Relaxed crystal structures

La3Pd5Si (Imma), relaxed in r2SCAN:
{"group": "Imma", "cell": {"a": 7.476, "b": 13.204, "c": 7.683}, "sites": [["La", "4e", 0, 0.25, 0.6321], ["La", "8h", 0, 0.0489, 0.2693], ["Pd", "4c", 0.25, 0.25, 0.25], ["Pd", "16j", 0.1975, 0.1082, 0.9373], ["Si", "4e", 0, 0.25, 0.0378]]}

La3AuSi3 (Imm2), relaxed in r2SCAN:
{"group": "Imm2", "cell": {"a": 4.17, "b": 4.453, "c": 18.867}, "sites": [["La", "2a", 0, 0, 0], ["La", "2a", 0, 0, 0.3709], ["La", "2b", 0, 0.5, 0.6805], ["Au", "2b", 0, 0.5, 0.2482], ["Si", "2a", 0, 0, 0.5466], ["Si", "2a", 0, 0, 0.8244], ["Si", "2b", 0, 0.5, 0.1185]]}

La3AuSi3 (C2/m), relaxed in r2SCAN:
{"group": "C2/m", "cell": {"a": 19.329, "b": 4.474, "c": 8.268, "beta": 102.39}, "sites": [["La", "2a", 0, 0, 0], ["La", "2c", 0, 0, 0.5], ["La", "4i", 0.1856, 0, 0.3444], ["La", "4i", 0.1852, 0, 0.8411], ["Au", "4i", 0.5623, 0, 0.2803], ["Si", "4i", 0.5682, 0, 0.7844], ["Si", "4i", 0.6387, 0, 0.0644], ["Si", "4i", 0.638, 0, 0.5742]]}

La2Pt6Si (P-3m1), relaxed in r2SCAN:
{"group": "P-3m1", "cell": {"a": 5.733, "c": 5.928}, "sites": [["La", "2d", "1/3", "2/3", 0.1714], ["Pt", "6i", 0.1695, 0.8305, 0.6981], ["Si", "1a", 0, 0, 0]]}

La2Pt6Si (R-3m), relaxed in r2SCAN:
{"group": "R-3m", "cell": {"a": 5.55, "c": 38.272}, "sites": [["La", "6c", 0, 0, 0.0498], ["La", "6c", 0, 0, 0.1469], ["Pt", "3b", 0, 0, 0.5], ["Si", "6c", 0, 0, 0.2782], ["Pt", "6c", 0, 0, 0.388], ["Pt", "9e", 0.5, 0, 0], ["Pt", "18h", 0.503, 0.497, 0.1085]]}

La2Pt6Sn (R-3m), no spin, relaxed in r2SCAN:
{"group": "R-3m", "cell": {"a": 5.58, "c": 39.778}, "sites": [["La", "6c", 0, 0, 0.0479], ["La", "6c", 0, 0, 0.1465], ["Pt", "3b", 0, 0, 0.5], ["Sn", "6c", 0, 0, 0.2768], ["Pt", "6c", 0, 0, 0.389], ["Pt", "9e", 0.5, 0, 0], ["Pt", "18h", 0.4996, 0.5004, 0.1116]]}

La2PtSi (Amm2), relaxed in r2SCAN:
{"group": "Amm2", "cell": {"a": 4.319, "b": 4.288, "c": 11.202}, "sites": [["La", "2a", 0, 0, 0], ["La", "2b", 0.5, 0, 0.2778], ["Pt", "2a", 0, 0, 0.7129], ["Si", "2b", 0.5, 0, 0.5727]]}

La2Al3Si (P6/mmm), relaxed in r2SCAN:
{"group": "P6/mmm", "cell": {"a": 8.695, "c": 4.472}, "sites": [["La", "1a", 0, 0, 0], ["La", "3f", 0.5, 0, 0], ["Al", "6m", 0.1697, 0.3394, 0.5], ["Si", "2d", "1/3", "2/3", 0.5]]}

La3AuSi3 (Imm2), relaxed in PBEsol:
{"group": "Imm2", "cell": {"a": 4.111, "b": 4.369, "c": 18.673}, "sites": [["La", "2a", 0, 0, 0], ["La", "2a", 0, 0, 0.3719], ["La", "2b", 0, 0.5, 0.6799], ["Au", "2b", 0, 0.5, 0.2495], ["Si", "2a", 0, 0, 0.5462], ["Si", "2a", 0, 0, 0.8254], ["Si", "2b", 0, 0.5, 0.1193]]}
